Relaxed structures: In0.5Ga0.5As/In0.6875Al0.3125P on AlAs(001)

Each layer is strained to the substrate's lattice, and an alloy is one quasirandom cell.

Bulk In0.6875Al0.3125P, strained in its (001) plane (5 Al, 11 In and 16 P atoms), relaxed in r2SCAN+rVV10:
32
Lattice="8.0115 0 0 0 8.0115 0 0 0 11.6733" pbc="T T T"
In 4.021 4.025 0.642
In 7.997 4.027 0.643
In 7.997 7.989 0.646
Al 4.021 7.993 0.652
P 2.113 -0.001 2.066
P 2.004 4.004 2.137
P 5.897 8 2.092
P 6.009 4.012 2.163
In 2.041 1.995 3.648
In 2.043 6.015 3.643
In 5.973 6.016 3.648
In 5.972 1.994 3.654
P 0.001 1.992 5.136
P 8.006 6.02 5.11
P 4.018 5.907 5.227
P 4.006 2.103 5.253
In 4.026 7.997 6.645
In 7.988 7.997 6.648
Al 4.022 4.022 6.654
In 7.99 4.022 6.653
P 5.895 4.006 8.143
P 2.111 4.107 8.054
P 2.002 7.911 8.12
P 6.005 0.002 8.21
In 2.039 2.01 9.485
Al 5.973 2.005 9.488
Al 2.036 6.005 9.482
Al 5.976 6.008 9.485
P 0.002 5.996 10.735
P 7.911 2.013 10.823
P 4.108 1.904 10.94
P 4.006 6.108 10.851

A superlattice of the two layers (6 Al, 24 As, 12 Ga, 30 In and 24 P atoms), relaxed in r2SCAN:
96
Lattice="8.0115 0 0 0 8.0115 0 0 0 35.706" pbc="T T T"
Ga 4.013 4.01 0.72
Ga 7.994 4.017 0.681
Ga 4.019 7.995 0.758
In 7.994 8.005 0.796
As 1.99 4.003 2.071
As 6.01 4.075 2.143
As 2.12 0.009 2.232
As 5.889 7.927 2.302
Ga 5.963 5.953 3.712
In 5.974 2.045 3.77
In 2.052 2.059 3.777
In 2.036 5.959 3.765
As 7.888 5.999 5.182
As 0.006 1.992 5.329
As 4.121 5.899 5.309
As 4.015 2.113 5.457
In 7.976 4.043 6.875
Ga 4.054 4.053 6.888
In 4.044 7.969 6.885
In 7.962 7.954 6.883
As 2.109 4.112 8.328
As 5.912 4.012 8.45
As 1.996 7.897 8.458
As 6.004 0.006 8.58
In 2.035 2.042 9.895
Ga 5.968 2.051 9.913
Ga 2.045 5.958 9.894
Ga 5.982 5.971 9.902
As 0.005 5.887 11.244
As 7.905 2.134 11.358
As 4.015 5.995 11.353
As 4.106 2.008 11.467
Ga 4.037 4.04 12.825
Ga 7.966 4.053 12.842
Ga 4.052 7.969 12.801
In 7.976 7.98 12.766
As 2.098 0.001 14.202
As 2.009 4.016 14.173
As 5.985 4.119 14.309
As 5.924 7.903 14.338
In 2.053 2.008 15.808
In 5.968 2.004 15.827
In 2.04 6.014 15.821
Ga 5.961 6.015 15.858
As 7.921 6.025 17.286
As 0.013 1.991 17.367
As 4.086 6.1 17.415
As 4.001 1.911 17.498
In 8.002 4.027 18.925
In 4.014 4.026 18.962
Al 4.017 7.996 18.965
In 8.002 7.993 18.978
P 5.893 0.008 20.398
P 1.993 4.022 20.442
P 2.119 7.99 20.384
P 6.019 3.994 20.454
In 2.04 1.998 21.937
In 5.975 6.011 21.928
In 5.973 1.998 21.969
In 2.043 6.011 21.969
P 0.008 1.992 23.432
P 7.994 6.022 23.407
P 3.999 2.105 23.547
P 4.032 5.904 23.521
Al 4.024 4.021 24.943
In 7.989 4.022 24.941
In 4.028 7.997 24.93
In 7.986 7.999 24.94
P 2.113 4.109 26.332
P 5.894 4.005 26.424
P 2.004 7.911 26.401
P 6.005 0.003 26.494
In 2.04 2.012 27.759
Al 5.973 2.007 27.763
Al 2.036 6.004 27.754
Al 5.977 6.007 27.759
P 0.003 5.984 28.998
P 7.911 2.025 29.089
P 4.005 6.111 29.115
P 4.11 1.901 29.208
In 4.02 4.028 30.565
In 7.996 4.029 30.597
Al 4.021 7.992 30.589
In 7.997 7.989 30.555
P 2.097 0.005 31.979
P 5.914 7.988 32.004
P 2.019 3.996 32.071
P 5.991 4.025 32.098
In 5.975 1.983 33.548
In 2.039 6.024 33.546
In 2.039 1.983 33.58
In 5.975 6.027 33.588
P 0.01 5.949 35.04
P 7.995 2.066 35.052
P 3.997 6.02 35.144
P 4.026 1.982 35.158
